Relaxed structures: Fd-3m MgAl2O4(100) on P42/nmc ZrO2(001)

2 cells of MgAl2O4(100) on 5 of ZrO2(001), with [010] along [120]; the film is strained by −0.3% and −0.3% in the plane and +0.3% along its normal. The learned potential PET-MAD placed the film on the substrate, for up to three pairs of terminations. DFT then relaxed up to 6 Å on each side of the interface, with the rest of the substrate held and the rest of the film rigid, and the same atoms of each slab alone.

The strained slab of Fd-3m MgAl2O4(100) alone (36 Al, 18 Mg and 72 O atoms), relaxed in r2SCAN+rVV10:
126
Lattice="3.5958 7.1917 0 -7.1917 3.5958 0 0 0 33.6" pbc="T T F"
O -1.674 9.605 7.279
O -2.201 2.717 7.356
O 0.858 3.38 7.361
Al -0.633 2.812 7.788
O 2.365 6.444 7.889
Al -3.134 9.95 7.898
Mg -3.725 2.503 8.356
Mg 1.729 4.535 8.498
O -0.396 1.892 9.409
O -1.454 4.974 9.634
O -2.256 7.285 9.644
Al 2.126 7.364 9.569
O 0.409 8.173 9.716
O -3.109 10.413 9.652
O -4.128 4.094 9.762
Al -5.845 4.87 9.848
Al -3.127 5.702 9.845
O -4.9 6.499 9.824
O 1.137 5.751 9.926
Al -0.589 6.56 9.884
Mg -0.924 3.434 10.666
Mg -2.689 8.81 10.724
O 2.076 7.456 11.553
Al -4.065 3.887 11.74
O -5.736 4.875 11.668
O -3.34 5.633 11.696
O -0.343 6.684 11.724
Al 0.438 8.405 11.709
O -2.407 2.947 11.831
Al 1.304 5.692 11.761
Al -4.968 6.634 11.756
O -1.22 9.354 11.85
O 0.546 3.926 11.875
O -4.208 8.367 11.865
Mg -0.061 0.742 12.751
Mg -1.838 6.141 12.794
O -4.023 3.757 13.66
O 1.371 5.555 13.66
O -5.01 6.742 13.662
O 0.384 8.54 13.662
Al -2.269 3.002 13.773
Al 0.428 3.902 13.774
Al -4.067 8.396 13.773
Al -1.37 9.296 13.774
O -0.514 2.247 13.886
O -1.327 4.655 13.886
O -2.312 7.641 13.886
O -3.124 10.049 13.886
Mg -4.517 5.249 14.784
Mg 0.877 7.047 14.784
O -2.125 3.046 15.683
O 0.284 3.857 15.684
O -3.923 8.44 15.683
O -1.514 9.251 15.684
Al -0.471 2.103 15.796
Al -1.371 4.799 15.796
Al -2.269 7.497 15.796
Al -3.169 10.193 15.796
O -6.01 4.755 15.907
O -3.025 5.744 15.908
O -0.616 6.553 15.907
O 2.369 7.542 15.908
Mg -3.618 2.552 16.808
Mg 1.776 4.35 16.808
O -0.427 1.959 17.704
O -1.414 4.944 17.705
O -2.225 7.352 17.704
O -3.212 10.338 17.705
Al -5.865 4.8 17.817
Al -3.168 5.7 17.817
Al -0.471 6.598 17.817
Al 2.226 7.497 17.817
O -4.11 4.045 17.93
O 1.284 5.843 17.93
O -4.922 6.453 17.93
O 0.471 8.251 17.93
Mg -0.921 3.451 18.828
Mg -2.719 8.845 18.828
O -5.721 4.844 19.727
O -3.312 5.655 19.727
O -0.327 6.642 19.727
O 2.081 7.453 19.727
Al -4.067 3.901 19.839
Al 1.327 5.699 19.839
Al -4.967 6.597 19.839
Al 0.426 8.395 19.839
O -2.414 2.957 19.951
O 0.571 3.946 19.952
O -4.212 8.351 19.951
O -1.227 9.339 19.952
Mg -0.043 0.812 20.843
Mg -1.841 6.205 20.843
O -4.028 3.76 21.741
O 1.366 5.558 21.741
Al -2.269 3.018 21.848
O -5.013 6.736 21.763
Al -4.066 8.411 21.848
O 0.381 8.534 21.763
Al 0.455 3.888 21.866
O -1.256 4.698 21.897
Al -1.343 9.282 21.866
O -3.054 10.092 21.897
O -0.519 2.284 22.014
O -2.317 7.677 22.014
Mg -4.655 5.194 22.893
Mg 0.739 6.992 22.893
O -2.164 3.177 23.687
Al -1.346 4.89 23.702
O -3.962 8.571 23.687
Al -3.144 10.284 23.702
O -3.049 5.639 23.94
O 2.345 7.437 23.94
Al -0.586 2.161 24.031
O 0.262 3.912 23.96
Al -2.384 7.554 24.031
O -1.536 9.306 23.96
O -6.175 4.787 24.069
O -0.782 6.585 24.069
Mg -3.427 2.719 25.138
Mg 1.967 4.517 25.138
Al -3.506 5.63 25.679
Al 1.888 7.428 25.679
O -1.603 1.925 25.764
O -3.401 7.319 25.764
O -3.788 4.141 26.314
O 1.606 5.939 26.314
